Relaxed surfaces of Ni5Pt3O12 (R3c)

Miller indices refer to the conventional cell with roughly a = 10.1 Å, c = 13.7 Å. A slab's termination, or an adsorbate's site, needn't be the most stable one. Unless it was free, the lattice is the bulk crystal's, which may come from another functional.

A (0001) slab (20 Ni, 48 O and 12 Pt atoms, net moment 26 μB), relaxed in r2SCAN with the first 32 atoms held:
80
Lattice="10.1072 0 0 -5.0536 8.7531 0 0 0 23.0014" pbc="T T F"
O 1.706 0.148 10.336
O 6.779 0.126 10.329
O 4.047 1.422 10.33
O 9.125 1.404 10.336
O 1.773 2.819 10.329
O 6.852 2.794 10.33
O -0.754 4.515 10.337
O 4.262 4.537 10.33
O 1.521 5.842 10.337
O 6.608 5.808 10.329
O -0.766 7.149 10.337
O 4.329 7.201 10.336
Ni -2.467 4.38 11.203
Ni 2.494 4.426 11.203
Ni -0.027 8.699 11.203
Ni 0 0 11.353
Pt 2.524 1.47 11.649
Pt 7.572 1.451 11.649
Pt 5.065 5.832 11.649
Ni 0 5.835 11.763
O 8.587 0.007 12.606
O 0.766 1.313 12.606
O 5.778 1.366 12.605
O -1.725 3.044 12.598
O 3.347 3.066 12.605
O 1.006 4.34 12.6
O 6.035 4.321 12.605
O -1.798 5.712 12.6
O 3.28 5.737 12.598
O 5.808 7.433 12.606
O 0.792 7.455 12.6
O -1.555 8.725 12.598
Ni 0 0 7.721
Pt 4.95 0.484 7.807
Pt 7.213 4.045 7.807
Pt 2.997 4.224 7.807
O 6.312 1.901 7.908
O 3.544 2.336 7.908
O 5.305 4.515 7.908
O -1.403 2.891 8.01
O 3.251 6.092 8.01
O -1.848 8.523 8.01
O 8.317 0.031 8.133
O 0.922 1.535 8.133
O 1.002 4.287 8.097
O -1.842 5.742 8.097
O 5.922 7.188 8.133
O 0.84 7.477 8.097
Ni 2.532 1.328 9.037
Ni 7.691 1.528 9.037
Ni 4.938 5.896 9.037
Ni 0 5.835 9.065
Pt 0.082 2.947 9.295
Pt -2.543 7.209 9.295
Pt 2.461 7.351 9.295
Ni 5.054 2.918 9.413
Ni 0.04 2.878 13.666
Ni 5.054 2.918 13.742
Ni -2.581 7.279 13.666
Ni 2.541 7.349 13.666
Ni 0 0 13.829
Pt 5.045 0.008 13.876
Pt 2.538 4.38 13.876
Pt 7.578 4.366 13.876
O -0.671 1.456 14.747
O 4.128 7.444 14.747
O -3.457 8.606 14.747
O -0.805 4.203 14.824
O 1.816 5.955 14.824
O -1.011 7.348 14.824
O 4.269 1.533 14.876
O 6.645 2.931 14.876
O 1.587 2.965 14.865
O 4.247 4.289 14.876
O -3.279 5.896 14.865
O 1.692 8.645 14.865
Ni 2.471 1.384 15.197
Ni 7.674 1.448 15.197
Ni 0 5.835 15.18
Ni 5.016 5.921 15.197

A (0001) slab with H2O added as an adsorbate (2 H, 20 Ni, 49 O and 12 Pt atoms, net moment 26 μB), relaxed in r2SCAN with the first 40 atoms held:
83
Lattice="10.1072 0 0 -5.0536 8.7531 0 0 0 23.0014" pbc="T T F"
Ni 2.471 1.384 6.554
Ni 7.674 1.448 6.554
Ni 0 5.835 6.571
Ni 5.016 5.921 6.554
O 4.269 1.533 6.875
O 6.645 2.931 6.875
O 1.587 2.965 6.886
O -0.805 4.203 6.927
O 4.247 4.289 6.875
O -3.279 5.896 6.886
O 1.816 5.955 6.927
O -1.011 7.348 6.927
O 1.692 8.645 6.886
O -0.671 1.456 7.004
O 4.128 7.444 7.004
O -3.457 8.606 7.004
Ni 0 0 7.922
Pt 5.045 0.008 7.876
Pt 2.538 4.38 7.876
Pt 7.578 4.366 7.876
Ni 5.054 2.918 8.009
Ni 0.04 2.878 8.085
Ni -2.581 7.279 8.085
Ni 2.541 7.349 8.085
O 8.587 0.007 9.145
O 0.766 1.313 9.145
O 5.778 1.366 9.146
O 3.347 3.066 9.146
O 6.035 4.321 9.146
O 5.808 7.433 9.145
O -1.725 3.044 9.153
O 1.006 4.34 9.152
O -1.798 5.712 9.152
O 3.28 5.737 9.153
O 0.792 7.455 9.152
O -1.555 8.725 9.153
Ni 0 5.835 9.988
Pt 2.524 1.47 10.103
Pt 7.572 1.451 10.103
Pt 5.065 5.832 10.103
Ni -0.002 0.002 10.528
Ni -2.412 4.372 10.595
Ni 2.473 4.479 10.588
Ni -0.062 8.652 10.588
O 6.733 0.175 11.44
O 4.03 1.409 11.439
O 1.846 2.83 11.446
O 6.873 2.782 11.447
O 4.261 4.562 11.444
O 1.751 0.109 11.47
O 9.14 1.464 11.478
O -0.657 4.48 11.505
O 6.58 5.746 11.452
O 1.497 5.939 11.488
O -0.848 7.08 11.497
O 4.27 7.183 11.467
Ni 5.054 2.919 12.321
Pt 0.146 2.936 12.518
Pt -2.58 7.172 12.515
Pt 2.442 7.4 12.504
Ni 2.546 1.311 12.731
Ni -0.002 5.837 12.729
Ni 4.917 5.904 12.736
Ni 7.711 1.543 12.751
O 5.873 7.195 13.644
O 8.315 0.054 13.651
O 0.982 1.514 13.656
O 1.053 4.287 13.701
O -1.875 5.707 13.701
O 0.817 7.515 13.688
O -1.356 2.89 13.811
O 3.256 6.122 13.776
O -1.868 8.523 13.771
O 6.344 1.915 13.903
O 3.567 2.331 13.853
O 5.277 4.517 13.865
Pt 4.927 0.525 13.961
Pt 7.194 4.011 13.964
Pt 3.046 4.238 13.967
Ni 0.004 0.002 14.259
H -0.773 2.001 15.355
O -0.636 1.157 15.834
H 8.574 0.863 16.042

A (0001) slab with H2O added as an adsorbate (2 H, 20 Ni, 49 O and 12 Pt atoms, net moment 26 μB), relaxed in r2SCAN with the first 40 atoms held:
83
Lattice="10.1072 0 0 -5.0536 8.7531 0 0 0 23.0014" pbc="T T F"
Ni 0 0 6.471
Pt 4.95 0.484 6.557
Pt 7.213 4.045 6.557
Pt 2.997 4.224 6.557
O 6.312 1.901 6.658
O 3.544 2.336 6.658
O 5.305 4.515 6.658
O -1.403 2.891 6.76
O 1.002 4.287 6.847
O -1.842 5.742 6.847
O 3.251 6.092 6.76
O 0.84 7.477 6.847
O -1.848 8.523 6.76
O 8.317 0.031 6.883
O 0.922 1.535 6.883
O 5.922 7.188 6.883
Ni 2.532 1.328 7.787
Ni 7.691 1.528 7.787
Ni 0 5.835 7.815
Ni 4.938 5.896 7.787
Pt 0.082 2.947 8.045
Pt -2.543 7.209 8.045
Pt 2.461 7.351 8.045
Ni 5.054 2.918 8.163
O 1.706 0.148 9.086
O 6.779 0.126 9.079
O 4.047 1.422 9.08
O 9.125 1.404 9.086
O 1.773 2.819 9.079
O 6.852 2.794 9.08
O -0.754 4.515 9.087
O 4.262 4.537 9.08
O 1.521 5.842 9.087
O 6.608 5.808 9.079
O -0.766 7.149 9.087
O 4.329 7.201 9.086
Ni -2.467 4.38 9.953
Ni 2.494 4.426 9.953
Ni -0.027 8.699 9.953
Ni 0 0 10.103
Pt 2.525 1.454 10.438
Pt 7.59 1.464 10.438
Pt 5.051 5.839 10.442
Ni 0.006 5.833 10.52
O 0.75 1.364 11.427
O 5.799 1.436 11.402
O -1.655 3.034 11.362
O 3.4 3.025 11.356
O 5.988 4.304 11.367
O -1.797 5.827 11.444
O 3.261 5.791 11.392
O -4.241 7.426 11.417
O -1.599 8.668 11.372
O 3.526 8.729 11.402
O 0.917 4.274 11.467
O 0.905 7.382 11.453
Ni 0.04 2.865 12.486
Ni 5.074 2.903 12.487
Ni -2.58 7.276 12.473
Ni 2.558 7.325 12.481
Pt 2.549 4.34 12.63
Pt 7.574 4.369 12.616
Pt 0.006 8.747 12.621
Ni 5.056 8.739 12.586
O -0.663 1.444 13.527
O 4.128 7.443 13.51
O -3.456 8.578 13.528
O 4.281 1.525 13.615
O 6.649 2.927 13.609
O -0.831 4.178 13.607
O 4.296 4.211 13.572
O -3.299 5.886 13.623
O -0.999 7.358 13.601
O 1.697 8.627 13.646
O 1.622 2.942 13.669
O 1.813 5.859 13.69
Ni 2.492 1.348 13.965
Ni 7.673 1.442 13.967
Ni -0.038 5.818 13.973
Ni 5.008 5.89 14.128
H 2.785 5.935 15.001
O 3.589 5.815 15.595
H 3.539 4.888 15.859

A (0001) slab (20 Ni, 48 O and 12 Pt atoms, net moment 26 μB), relaxed in r2SCAN with the first 40 atoms held:
80
Lattice="10.1072 0 0 -5.0536 8.7531 0 0 0 23.0014" pbc="T T F"
Ni 0 0 6.471
Pt 4.95 0.484 6.557
Pt 7.213 4.045 6.557
Pt 2.997 4.224 6.557
O 6.312 1.901 6.658
O 3.544 2.336 6.658
O 5.305 4.515 6.658
O -1.403 2.891 6.76
O 1.002 4.287 6.847
O -1.842 5.742 6.847
O 3.251 6.092 6.76
O 0.84 7.477 6.847
O -1.848 8.523 6.76
O 8.317 0.031 6.883
O 0.922 1.535 6.883
O 5.922 7.188 6.883
Ni 2.532 1.328 7.787
Ni 7.691 1.528 7.787
Ni 0 5.835 7.815
Ni 4.938 5.896 7.787
Pt 0.082 2.947 8.045
Pt -2.543 7.209 8.045
Pt 2.461 7.351 8.045
Ni 5.054 2.918 8.163
O 1.706 0.148 9.086
O 6.779 0.126 9.079
O 4.047 1.422 9.08
O 9.125 1.404 9.086
O 1.773 2.819 9.079
O 6.852 2.794 9.08
O -0.754 4.515 9.087
O 4.262 4.537 9.08
O 1.521 5.842 9.087
O 6.608 5.808 9.079
O -0.766 7.149 9.087
O 4.329 7.201 9.086
Ni -2.467 4.38 9.953
Ni 2.494 4.426 9.953
Ni -0.027 8.699 9.953
Ni 0 0 10.103
Pt 2.523 1.458 10.438
Pt 7.584 1.456 10.438
Pt 5.057 5.841 10.437
Ni 0.001 5.837 10.516
O 0.74 1.364 11.427
O 5.794 1.425 11.379
O -1.656 3.032 11.365
O 3.392 3.026 11.373
O 0.913 4.28 11.439
O 5.989 4.309 11.371
O -1.799 5.827 11.442
O 3.263 5.8 11.365
O -4.24 7.43 11.424
O 0.896 7.4 11.442
O -1.596 8.679 11.364
O 3.5 8.712 11.427
Ni 0.032 2.879 12.475
Ni 5.059 2.917 12.501
Ni -2.576 7.287 12.477
Ni 2.546 7.341 12.476
Ni 0 0.001 12.599
Pt 5.055 0.007 12.618
Pt 2.535 4.371 12.615
Pt 7.578 4.375 12.618
O -0.672 1.463 13.529
O 4.126 7.438 13.528
O -3.453 8.605 13.53
O 4.272 1.529 13.616
O 6.646 2.937 13.612
O 1.596 2.969 13.643
O -0.82 4.205 13.599
O 4.249 4.284 13.608
O 1.828 5.937 13.596
O -0.998 7.367 13.599
O -3.28 5.88 13.654
O 1.682 8.651 13.65
Ni 0.003 5.838 13.949
Ni 2.48 1.386 13.971
Ni 7.665 1.454 13.97
Ni 5.015 5.911 13.965

A (0001) slab with NH3 added as an adsorbate (3 H, 1 N, 20 Ni, 48 O and 12 Pt atoms, net moment 26 μB), relaxed in r2SCAN with the first 40 atoms held:
84
Lattice="10.1072 0 0 -5.0536 8.7531 0 0 0 23.0014" pbc="T T F"
Ni 2.471 1.384 6.554
Ni 7.674 1.448 6.554
Ni 0 5.835 6.571
Ni 5.016 5.921 6.554
O 4.269 1.533 6.875
O 6.645 2.931 6.875
O 1.587 2.965 6.886
O -0.805 4.203 6.927
O 4.247 4.289 6.875
O -3.279 5.896 6.886
O 1.816 5.955 6.927
O -1.011 7.348 6.927
O 1.692 8.645 6.886
O -0.671 1.456 7.004
O 4.128 7.444 7.004
O -3.457 8.606 7.004
Ni 0 0 7.922
Pt 5.045 0.008 7.876
Pt 2.538 4.38 7.876
Pt 7.578 4.366 7.876
Ni 5.054 2.918 8.009
Ni 0.04 2.878 8.085
Ni -2.581 7.279 8.085
Ni 2.541 7.349 8.085
O 8.587 0.007 9.145
O 0.766 1.313 9.145
O 5.778 1.366 9.146
O 3.347 3.066 9.146
O 6.035 4.321 9.146
O 5.808 7.433 9.145
O -1.725 3.044 9.153
O 1.006 4.34 9.152
O -1.798 5.712 9.152
O 3.28 5.737 9.153
O 0.792 7.455 9.152
O -1.555 8.725 9.153
Ni 0 5.835 9.988
Pt 2.524 1.47 10.103
Pt 7.572 1.451 10.103
Pt 5.065 5.832 10.103
Ni -0.002 0.002 10.528
Ni -2.411 4.373 10.594
Ni 2.473 4.478 10.591
Ni -0.062 8.652 10.589
O 6.732 0.179 11.443
O 4.029 1.409 11.44
O 6.873 2.783 11.443
O 4.261 4.56 11.444
O 1.75 0.11 11.469
O 9.14 1.463 11.477
O 1.846 2.828 11.452
O -0.657 4.48 11.507
O 6.58 5.744 11.452
O 1.501 5.942 11.492
O -0.847 7.081 11.499
O 4.269 7.184 11.468
Ni 5.056 2.916 12.317
Pt 0.142 2.935 12.522
Pt -2.582 7.171 12.513
Pt 2.443 7.406 12.51
Ni 2.543 1.31 12.732
Ni 7.706 1.545 12.745
Ni -0.001 5.838 12.73
Ni 4.913 5.905 12.737
O 5.868 7.199 13.635
O 8.309 0.069 13.658
O 0.982 1.514 13.66
O 1.052 4.288 13.705
O -1.878 5.709 13.703
O 0.815 7.517 13.693
O -1.375 2.89 13.795
O 3.257 6.128 13.781
O -1.877 8.522 13.775
O 6.328 1.923 13.884
O 3.564 2.328 13.858
O 5.273 4.529 13.879
Pt 4.92 0.525 13.962
Pt 7.186 4.013 13.96
Pt 3.047 4.24 13.966
Ni 5.055 8.749 14.287
H -0.883 1.927 15.492
N -0.552 1.06 15.92
H 8.785 0.651 16.436
H 0.193 1.293 16.566

A (0001) slab with NH3 added as an adsorbate (3 H, 1 N, 20 Ni, 48 O and 12 Pt atoms, net moment 26 μB), relaxed in r2SCAN with the first 40 atoms held:
84
Lattice="10.1072 0 0 -5.0536 8.7531 0 0 0 23.0014" pbc="T T F"
Ni 2.471 1.384 6.554
Ni 7.674 1.448 6.554
Ni 0 5.835 6.571
Ni 5.016 5.921 6.554
O 4.269 1.533 6.875
O 6.645 2.931 6.875
O 1.587 2.965 6.886
O -0.805 4.203 6.927
O 4.247 4.289 6.875
O -3.279 5.896 6.886
O 1.816 5.955 6.927
O -1.011 7.348 6.927
O 1.692 8.645 6.886
O -0.671 1.456 7.004
O 4.128 7.444 7.004
O -3.457 8.606 7.004
Ni 0 0 7.922
Pt 5.045 0.008 7.876
Pt 2.538 4.38 7.876
Pt 7.578 4.366 7.876
Ni 5.054 2.918 8.009
Ni 0.04 2.878 8.085
Ni -2.581 7.279 8.085
Ni 2.541 7.349 8.085
O 8.587 0.007 9.145
O 0.766 1.313 9.145
O 5.778 1.366 9.146
O 3.347 3.066 9.146
O 6.035 4.321 9.146
O 5.808 7.433 9.145
O -1.725 3.044 9.153
O 1.006 4.34 9.152
O -1.798 5.712 9.152
O 3.28 5.737 9.153
O 0.792 7.455 9.152
O -1.555 8.725 9.153
Ni 0 5.835 9.988
Pt 2.524 1.47 10.103
Pt 7.572 1.451 10.103
Pt 5.065 5.832 10.103
Ni -0.002 0.001 10.528
Ni -2.411 4.373 10.593
Ni 2.473 4.479 10.591
Ni -0.062 8.653 10.589
O 6.733 0.179 11.445
O 4.029 1.408 11.44
O 6.872 2.783 11.444
O 4.261 4.561 11.444
O 1.75 0.109 11.47
O 9.14 1.463 11.476
O 1.846 2.829 11.45
O -0.657 4.481 11.504
O 6.581 5.745 11.452
O 1.501 5.942 11.494
O -0.847 7.082 11.498
O 4.269 7.183 11.469
Ni 5.054 2.916 12.318
Pt 0.141 2.936 12.518
Pt -2.581 7.171 12.514
Pt 2.443 7.404 12.511
Ni 2.543 1.309 12.732
Ni 7.706 1.546 12.744
Ni -0.002 5.838 12.731
Ni 4.914 5.904 12.736
O 5.868 7.2 13.635
O 8.31 0.069 13.656
O 0.98 1.516 13.659
O 1.05 4.285 13.707
O -1.874 5.708 13.703
O 0.816 7.518 13.695
O -1.374 2.886 13.791
O 3.256 6.126 13.782
O -1.876 8.52 13.777
O 6.332 1.921 13.888
O 3.565 2.326 13.858
O 5.279 4.526 13.875
Pt 4.92 0.524 13.962
Pt 7.192 4.009 13.961
Pt 3.048 4.238 13.966
Ni -5.053 8.751 14.287
H -0.371 2.028 15.676
N -0.572 1.062 15.921
H 8.527 0.981 16.013
H -0.142 0.856 16.814

A (0001) slab (20 Ni, 48 O and 12 Pt atoms, net moment 26 μB), relaxed in r2SCAN with the first 40 atoms held:
80
Lattice="10.1072 0 0 -5.0536 8.7531 0 0 0 23.0014" pbc="T T F"
Ni 2.471 1.384 6.554
Ni 7.674 1.448 6.554
Ni 0 5.835 6.571
Ni 5.016 5.921 6.554
O 4.269 1.533 6.875
O 6.645 2.931 6.875
O 1.587 2.965 6.886
O -0.805 4.203 6.927
O 4.247 4.289 6.875
O -3.279 5.896 6.886
O 1.816 5.955 6.927
O -1.011 7.348 6.927
O 1.692 8.645 6.886
O -0.671 1.456 7.004
O 4.128 7.444 7.004
O -3.457 8.606 7.004
Ni 0 0 7.922
Pt 5.045 0.008 7.876
Pt 2.538 4.38 7.876
Pt 7.578 4.366 7.876
Ni 5.054 2.918 8.009
Ni 0.04 2.878 8.085
Ni -2.581 7.279 8.085
Ni 2.541 7.349 8.085
O 8.587 0.007 9.145
O 0.766 1.313 9.145
O 5.778 1.366 9.146
O 3.347 3.066 9.146
O 6.035 4.321 9.146
O 5.808 7.433 9.145
O -1.725 3.044 9.153
O 1.006 4.34 9.152
O -1.798 5.712 9.152
O 3.28 5.737 9.153
O 0.792 7.455 9.152
O -1.555 8.725 9.153
Ni 0 5.835 9.988
Pt 2.524 1.47 10.103
Pt 7.572 1.451 10.103
Pt 5.065 5.832 10.103
Ni 0 0 10.525
Ni -2.411 4.371 10.591
Ni 2.474 4.479 10.591
Ni -0.062 8.656 10.591
O 6.735 0.178 11.449
O 4.028 1.411 11.443
O 1.841 2.831 11.449
O 6.871 2.783 11.443
O 4.262 4.559 11.443
O 6.585 5.744 11.449
O 1.753 0.107 11.474
O 9.138 1.465 11.474
O -0.658 4.48 11.496
O 1.504 5.944 11.494
O -0.845 7.084 11.494
O 4.27 7.181 11.474
Ni 5.054 2.917 12.336
Pt 0.134 2.94 12.514
Pt -2.575 7.166 12.514
Pt 2.44 7.399 12.514
Ni 2.545 1.314 12.737
Ni 7.696 1.547 12.737
Ni 0 5.836 12.733
Ni 4.919 5.891 12.737
O 8.319 0.073 13.661
O 0.957 1.511 13.661
O 1.042 4.29 13.699
O -1.86 5.707 13.7
O 5.884 7.168 13.661
O 0.818 7.51 13.698
O -1.384 2.877 13.779
O 3.254 6.116 13.778
O -1.87 8.513 13.778
O 6.31 1.914 13.864
O 3.557 2.331 13.864
O 5.294 4.507 13.864
Pt 4.924 0.508 13.969
Pt 7.205 4.01 13.97
Pt 3.032 4.235 13.97
Ni 0 0 14.079
